Relaxed structures from a DFT study of the reaction SiH2Cl2(g) → SiHCl2* + H* (dissociative adsorption; SiHCl2 goes to the C atom and H to the Si atom) at two bonded surface atoms (bare Si and bare C) on otherwise H-covered 4H-SiC(11-20)

They can include metastable forms and reference structures, such as a clean host or a free molecule. Learned potentials proposed many of the starting structures, and made any amorphous part.

A slab (C40Cl2H32Si41), relaxed in r2SCAN+rVV10 with the first 32 atoms held:
115
Lattice="10.6518 0 0 0 10.0684 0 0 0 25" pbc="T T F"
H 0.185 2.021 6
H 5.511 2.021 6
H 3.736 4.538 6
H 9.062 4.538 6
H 1.59 7.055 6
H 6.916 7.055 6
H 3.365 9.572 6
H 8.691 9.572 6
H 3.172 2.25 6.335
H 8.498 2.25 6.335
H 1.397 4.767 6.335
H 6.723 4.767 6.335
H 3.929 7.284 6.335
H 9.255 7.284 6.335
H 0.379 9.801 6.335
H 5.704 9.801 6.335
Si 2.663 0 7.217
Si 7.989 0 7.217
C 2.663 1.89 7.217
C 7.989 1.89 7.217
Si 0.888 2.517 7.217
Si 6.213 2.517 7.217
C 0.888 4.407 7.217
C 6.213 4.407 7.217
Si 4.438 5.034 7.217
Si 9.764 5.034 7.217
C 4.438 6.924 7.217
C 9.764 6.924 7.217
Si 0.888 7.551 7.217
Si 6.213 7.551 7.217
C 0.888 9.441 7.217
C 6.213 9.441 7.217
Si 5.318 0.004 8.74
Si 10.641 0.004 8.738
C -0.001 1.895 8.744
C 5.325 1.895 8.742
Si 3.556 2.516 8.739
Si 8.88 2.522 8.74
C 3.551 4.398 8.746
C 8.883 4.402 8.744
Si 1.78 5.038 8.741
Si 7.113 5.037 8.738
C 1.776 6.929 8.744
C 7.102 6.929 8.743
Si 3.545 7.556 8.736
Si 8.871 7.555 8.74
C 3.546 9.436 8.745
C 8.872 9.436 8.745
Si 2.654 0.002 10.277
Si 7.983 0.004 10.28
C 2.661 1.894 10.274
C 7.99 1.896 10.276
Si 0.887 2.519 10.28
Si 6.217 2.524 10.279
C 0.889 4.407 10.276
C 6.232 4.412 10.27
Si 4.46 5.036 10.258
Si 9.763 5.036 10.283
C 4.437 6.927 10.273
C 9.76 6.929 10.277
Si 0.879 7.555 10.277
Si 6.216 7.554 10.283
C 0.88 9.441 10.275
C 6.209 9.439 10.274
Si 5.32 0.005 11.809
Si 10.64 0.003 11.813
C 5.325 1.885 11.811
C 10.648 1.892 11.818
Si 3.563 2.504 11.807
Si 8.877 2.525 11.816
C 3.528 4.393 11.824
C 8.885 4.403 11.821
Si 1.766 5.043 11.814
C 1.773 6.928 11.816
C 7.104 6.932 11.822
Si 3.535 7.565 11.796
Si 8.87 7.557 11.815
C 3.546 9.438 11.815
C 8.872 9.44 11.82
Si 7.112 5.035 11.856
Si 4.637 5.098 13.106
Si 2.653 0.008 13.339
Si 7.974 0.024 13.341
C 2.644 1.881 13.315
C 7.962 1.893 13.322
Si 0.891 2.523 13.34
Si 6.224 2.585 13.327
C 0.863 4.387 13.319
C 6.216 4.401 13.32
C 4.461 6.914 13.299
C 9.779 6.918 13.325
Si 0.876 7.558 13.339
C 0.908 9.419 13.316
C 6.23 9.425 13.314
Si 9.757 5.042 13.358
Si 6.23 7.563 13.357
H 3.158 2.231 14.217
H 8.469 2.27 14.218
H 1.372 4.741 14.227
H 3.936 7.209 14.214
H 9.268 7.292 14.221
H 0.394 9.768 14.221
H 5.718 9.782 14.218
H 0.208 2.054 14.582
H 5.5 2.092 14.553
H 9.096 4.572 14.603
H 1.579 7.089 14.574
H 6.893 7.121 14.613
H 3.343 9.61 14.579
H 8.661 9.624 14.581
H 3.765 4.461 14.737
H 5.675 3.965 16.24
Si 4.276 4.383 16.163
Cl 4.032 6.247 16.927
Cl 3.024 3.056 17.069

A slab (C40Cl2H32Si41), relaxed in r2SCAN+rVV10 with the first 32 atoms held:
115
Lattice="10.6518 0 0 0 10.0684 0 0 0 25" pbc="T T F"
H 0.185 2.021 6
H 5.511 2.021 6
H 3.736 4.538 6
H 9.062 4.538 6
H 1.59 7.055 6
H 6.916 7.055 6
H 3.365 9.572 6
H 8.691 9.572 6
H 3.172 2.25 6.335
H 8.498 2.25 6.335
H 1.397 4.767 6.335
H 6.723 4.767 6.335
H 3.929 7.284 6.335
H 9.255 7.284 6.335
H 0.379 9.801 6.335
H 5.704 9.801 6.335
Si 2.663 0 7.217
Si 7.989 0 7.217
C 2.663 1.89 7.217
C 7.989 1.89 7.217
Si 0.888 2.517 7.217
Si 6.213 2.517 7.217
C 0.888 4.407 7.217
C 6.213 4.407 7.217
Si 4.438 5.034 7.217
Si 9.764 5.034 7.217
C 4.438 6.924 7.217
C 9.764 6.924 7.217
Si 0.888 7.551 7.217
Si 6.213 7.551 7.217
C 0.888 9.441 7.217
C 6.213 9.441 7.217
Si 5.318 0.004 8.74
Si 10.641 0.004 8.738
C 5.325 1.895 8.742
C 10.65 1.895 8.743
Si 3.556 2.516 8.739
Si 8.879 2.521 8.741
C 3.55 4.399 8.746
C 8.882 4.402 8.743
Si 1.78 5.038 8.741
Si 7.112 5.037 8.737
C 1.776 6.929 8.744
C 7.102 6.929 8.743
Si 3.546 7.556 8.737
Si 8.871 7.555 8.739
C 3.546 9.436 8.745
C 8.872 9.436 8.745
Si 2.655 0.002 10.277
Si 7.983 0.004 10.281
C 2.662 1.894 10.274
C 7.99 1.895 10.276
Si 0.887 2.519 10.28
Si 6.217 2.523 10.281
C 0.888 4.407 10.275
C 6.231 4.411 10.268
Si 4.46 5.035 10.259
Si 9.762 5.036 10.282
C 4.437 6.927 10.275
C 9.761 6.929 10.277
Si 0.879 7.555 10.276
Si 6.216 7.554 10.283
C 0.881 9.441 10.275
C 6.209 9.439 10.274
Si 5.321 0.006 11.81
Si 10.64 0.004 11.812
C 5.325 1.885 11.812
C 10.649 1.892 11.817
Si 3.563 2.504 11.808
Si 8.876 2.525 11.816
C 3.527 4.393 11.825
C 8.882 4.403 11.82
Si 1.766 5.042 11.813
C 1.773 6.928 11.816
C 7.104 6.931 11.821
Si 3.536 7.566 11.798
Si 8.87 7.557 11.814
C 3.546 9.439 11.816
C 8.872 9.44 11.82
Si 7.109 5.034 11.855
Si 4.64 5.097 13.107
Si 2.653 0.01 13.339
Si 7.974 0.025 13.341
C 2.644 1.883 13.318
C 7.964 1.892 13.32
Si 0.89 2.523 13.339
Si 6.223 2.582 13.336
C 0.859 4.387 13.316
C 6.215 4.396 13.315
C 4.463 6.915 13.303
C 9.778 6.917 13.326
Si 0.873 7.559 13.336
C 0.908 9.42 13.316
C 6.231 9.425 13.314
Si 9.753 5.042 13.356
Si 6.233 7.563 13.357
H 3.166 2.236 14.215
H 8.468 2.269 14.218
H 1.364 4.744 14.224
H 3.937 7.218 14.216
H 9.267 7.292 14.22
H 0.392 9.769 14.22
H 5.72 9.784 14.218
H 0.203 2.053 14.579
H 5.511 2.084 14.56
H 9.095 4.573 14.604
H 1.575 7.089 14.574
H 6.896 7.12 14.613
H 3.341 9.61 14.58
H 8.662 9.623 14.58
H 3.74 4.489 14.756
Si 3.676 4.7 16.253
H 3.157 6.048 16.529
Cl 2.386 3.29 16.939
Cl 5.537 4.477 16.99
